Relaxed structures from a DFT study of Sb on Mo's site in Mo (Im-3m)

They can include metastable forms and reference structures, such as a clean host or a free molecule. Learned potentials proposed many of the starting structures, and made any amorphous part.

A periodic cell (Mo215Sb), relaxed in r2SCAN:
216
Lattice="-9.4532 9.4532 9.4532 9.4532 -9.4532 9.4532 9.4532 9.4532 -9.4532" pbc="T T T"
Mo 7.839 7.839 -7.839
Mo 6.298 6.298 -6.298
Mo 9.453 6.29 -6.29
Mo 6.29 9.453 -6.29
Mo 4.727 4.727 -4.727
Mo 7.879 4.727 -4.727
Mo 11.028 4.727 -4.727
Mo 4.727 7.879 -4.727
Mo 7.877 7.877 -4.717
Mo 4.727 11.028 -4.727
Mo 3.155 3.155 -3.155
Mo 6.303 6.303 -3.153
Mo 6.3 3.15 -3.15
Mo 9.453 3.149 -3.149
Mo 12.606 3.15 -3.15
Mo 3.15 6.3 -3.15
Mo 9.453 6.302 -3.148
Mo 3.149 9.453 -3.149
Mo 6.302 9.453 -3.148
Mo 3.15 12.606 -3.15
Mo 1.614 1.614 -1.614
Mo 4.736 1.577 -1.577
Mo 7.879 1.575 -1.575
Mo 11.028 1.575 -1.575
Mo 14.17 1.577 -1.577
Mo 1.577 4.736 -1.577
Mo 4.726 4.726 -1.574
Mo 7.878 4.727 -1.575
Mo 11.029 4.727 -1.575
Mo 1.575 7.879 -1.575
Mo 4.727 7.878 -1.575
Mo 7.878 7.878 -1.574
Mo 1.575 11.028 -1.575
Mo 4.727 11.029 -1.575
Mo 1.577 14.17 -1.577
Sb 0 0 0
Mo 3.147 0 0
Mo 6.292 0 0
Mo 9.453 0 0
Mo 12.614 0 0
Mo 15.759 0 0
Mo 0 3.147 0
Mo 3.163 3.163 0
Mo 6.305 3.152 0
Mo 9.453 3.151 0
Mo 12.601 3.152 0
Mo 0 6.292 0
Mo 3.152 6.305 0
Mo 6.304 6.304 0
Mo 9.453 6.302 0
Mo 0 9.453 0
Mo 3.151 9.453 0
Mo 6.302 9.453 0
Mo 0 12.614 0
Mo 3.152 12.601 0
Mo 0 15.759 0
Mo 1.614 -1.614 1.614
Mo 4.736 -1.577 1.577
Mo 7.879 -1.575 1.575
Mo 11.028 -1.575 1.575
Mo 14.17 -1.577 1.577
Mo -1.614 1.614 1.614
Mo 1.614 1.614 1.614
Mo 4.736 1.577 1.577
Mo 7.879 1.575 1.575
Mo 11.028 1.575 1.575
Mo 14.17 1.577 1.577
Mo -1.577 4.736 1.577
Mo 1.577 4.736 1.577
Mo 4.726 4.726 1.574
Mo 7.878 4.727 1.575
Mo 11.029 4.727 1.575
Mo -1.575 7.879 1.575
Mo 1.575 7.879 1.575
Mo 4.727 7.878 1.575
Mo 7.878 7.878 1.574
Mo -1.575 11.028 1.575
Mo 1.575 11.028 1.575
Mo 4.727 11.029 1.575
Mo -1.577 14.17 1.577
Mo 1.577 14.17 1.577
Mo 6.3 -3.15 3.15
Mo 9.453 -3.149 3.149
Mo 12.606 -3.15 3.15
Mo 0 0 3.147
Mo 6.3 3.15 3.15
Mo 9.453 3.149 3.149
Mo 12.606 3.15 3.15
Mo -3.15 6.3 3.15
Mo 3.15 6.3 3.15
Mo 9.453 6.302 3.148
Mo -3.149 9.453 3.149
Mo 3.149 9.453 3.149
Mo 6.302 9.453 3.148
Mo -3.15 12.606 3.15
Mo 3.15 12.606 3.15
Mo 3.155 -3.155 3.155
Mo 3.163 0 3.163
Mo 6.305 0 3.152
Mo 9.453 0 3.151
Mo 12.601 0 3.152
Mo -3.155 3.155 3.155
Mo 0 3.163 3.163
Mo 3.155 3.155 3.155
Mo 0 6.305 3.152
Mo 6.303 6.303 3.153
Mo 0 9.453 3.151
Mo 0 12.601 3.152
Mo 4.727 -4.727 4.727
Mo 7.879 -4.727 4.727
Mo 11.028 -4.727 4.727
Mo 1.577 -1.577 4.736
Mo 4.726 -1.574 4.726
Mo 7.878 -1.575 4.727
Mo 11.029 -1.575 4.727
Mo -1.577 1.577 4.736
Mo 1.577 1.577 4.736
Mo 4.726 1.574 4.726
Mo 7.878 1.575 4.727
Mo 11.029 1.575 4.727
Mo -4.727 4.727 4.727
Mo -1.574 4.726 4.726
Mo 1.574 4.726 4.726
Mo 4.727 4.727 4.727
Mo 7.879 4.727 4.727
Mo 11.028 4.727 4.727
Mo -4.727 7.879 4.727
Mo -1.575 7.878 4.727
Mo 1.575 7.878 4.727
Mo 4.727 7.879 4.727
Mo 7.877 7.877 4.717
Mo -4.727 11.028 4.727
Mo -1.575 11.029 4.727
Mo 1.575 11.029 4.727
Mo 4.727 11.028 4.727
Mo 6.298 -6.298 6.298
Mo 9.453 -6.29 6.29
Mo 6.303 -3.153 6.303
Mo 3.15 -3.15 6.3
Mo 9.453 -3.148 6.302
Mo 0 0 6.292
Mo 3.152 0 6.305
Mo 6.304 0 6.304
Mo 9.453 0 6.302
Mo -3.15 3.15 6.3
Mo 3.15 3.15 6.3
Mo 9.453 3.148 6.302
Mo 0 3.152 6.305
Mo 6.303 3.153 6.303
Mo -6.298 6.298 6.298
Mo -3.153 6.303 6.303
Mo 0 6.304 6.304
Mo 3.153 6.303 6.303
Mo 6.298 6.298 6.298
Mo 9.453 6.29 6.29
Mo -6.29 9.453 6.29
Mo -3.148 9.453 6.302
Mo 0 9.453 6.302
Mo 3.148 9.453 6.302
Mo 6.29 9.453 6.29
Mo 7.839 -7.839 7.839
Mo -7.839 7.839 7.839
Mo 7.839 7.839 7.839
Mo 4.727 -4.727 7.879
Mo 7.877 -4.717 7.877
Mo 1.575 -1.575 7.879
Mo 4.727 -1.575 7.878
Mo 7.878 -1.574 7.878
Mo -1.575 1.575 7.879
Mo 1.575 1.575 7.879
Mo 4.727 1.575 7.878
Mo 7.878 1.574 7.878
Mo -4.727 4.727 7.879
Mo -1.575 4.727 7.878
Mo 1.575 4.727 7.878
Mo 4.727 4.727 7.879
Mo 7.877 4.717 7.877
Mo -4.717 7.877 7.877
Mo -1.574 7.878 7.878
Mo 1.574 7.878 7.878
Mo 4.717 7.877 7.877
Mo 6.29 -6.29 9.453
Mo 3.149 -3.149 9.453
Mo 6.302 -3.148 9.453
Mo 0 0 9.453
Mo 3.151 0 9.453
Mo 6.302 0 9.453
Mo -3.149 3.149 9.453
Mo 3.149 3.149 9.453
Mo 6.302 3.148 9.453
Mo 0 3.151 9.453
Mo -6.29 6.29 9.453
Mo -3.148 6.302 9.453
Mo 0 6.302 9.453
Mo 3.148 6.302 9.453
Mo 6.29 6.29 9.453
Mo 4.727 -4.727 11.028
Mo 1.575 -1.575 11.028
Mo 4.727 -1.575 11.029
Mo -1.575 1.575 11.028
Mo 1.575 1.575 11.028
Mo 4.727 1.575 11.029
Mo -4.727 4.727 11.028
Mo -1.575 4.727 11.029
Mo 1.575 4.727 11.029
Mo 4.727 4.727 11.028
Mo 3.15 -3.15 12.606
Mo 0 0 12.614
Mo 3.152 0 12.601
Mo -3.15 3.15 12.606
Mo 3.15 3.15 12.606
Mo 0 3.152 12.601
Mo 1.577 -1.577 14.17
Mo -1.577 1.577 14.17
Mo 1.577 1.577 14.17
Mo 0 0 15.759
